Relaxed structures from a DFT study of gaseous GaMe(iBu); name: isobutyl(methyl)gallium

They can include metastable forms and fragments. An ion may have rearranged or come apart. Learned potentials proposed many of the starting structures.

The cation of GaMe(iBu) (5 C, 1 Ga and 12 H atoms, charge +1, singlet), relaxed in ωB97X-D3(BJ):
18
pbc="F F F"
Ga -0.788 0.322 1.219
C -1.319 -0.821 2.655
H -1.904 -0.253 3.395
H -0.426 -1.239 3.146
H -1.935 -1.647 2.265
C -0.351 -0.569 -1.724
C 0.547 0.552 -1.197
C 1.782 -0.011 -0.49
C -0.246 1.462 -0.238
H -0.698 -1.229 -0.895
H 0.182 -1.225 -2.427
H -1.246 -0.177 -2.232
H 0.878 1.17 -2.048
H 2.38 -0.651 -1.155
H 2.435 0.786 -0.102
H 1.492 -0.656 0.372
H -1.144 1.897 -0.706
H 0.359 2.291 0.163

The anion of GaMe(iBu) (5 C, 1 Ga and 12 H atoms, charge -1, singlet), relaxed in ωB97X-D3(BJ):
18
pbc="F F F"
Ga -0.493 -2.204 -0.051
C 0.29 -2.808 -1.89
H 1.379 -2.593 -1.89
H 0.157 -3.883 -2.109
H -0.154 -2.223 -2.72
C 0.644 0.605 1.815
C -0.456 0.791 0.764
C -0.56 2.27 0.36
C -0.235 -0.158 -0.415
H 1.633 0.849 1.383
H 0.491 1.252 2.698
H 0.674 -0.444 2.152
H -1.414 0.512 1.247
H -1.374 2.422 -0.368
H 0.378 2.606 -0.119
H -0.751 2.93 1.229
H 0.764 0.022 -0.867
H -0.973 0.053 -1.219

The neutral form of Ga(iBu) (4 C, 1 Ga and 9 H atoms, singlet), relaxed in ωB97X-D3(BJ):
14
pbc="F F F"
Ga 1.757 -1.748 0.673
C -0.801 -0.567 -1.076
C -0.051 0.438 -0.195
C -0.649 0.469 1.216
C 1.446 0.094 -0.138
H -1.871 -0.319 -1.162
H -0.738 -1.589 -0.657
H -0.377 -0.6 -2.093
H -0.196 1.442 -0.638
H -0.581 -0.524 1.7
H -0.115 1.187 1.86
H -1.714 0.75 1.204
H 1.89 0.12 -1.152
H 1.997 0.847 0.457

The cation of Ga(iBu) (4 C, 1 Ga and 9 H atoms, charge +1, doublet), relaxed in ωB97X-D3(BJ):
14
pbc="F F F"
Ga 1.537 -1.795 0.264
C -0.805 -0.355 -1.156
C -0.066 0.468 -0.098
C -0.589 0.194 1.314
C 1.433 0.28 -0.187
H -1.884 -0.145 -1.145
H -0.708 -1.447 -0.958
H -0.426 -0.163 -2.171
H -0.227 1.543 -0.323
H -0.486 -0.882 1.581
H -0.056 0.781 2.076
H -1.663 0.419 1.393
H 1.892 0.353 -1.186
H 2.048 0.749 0.597
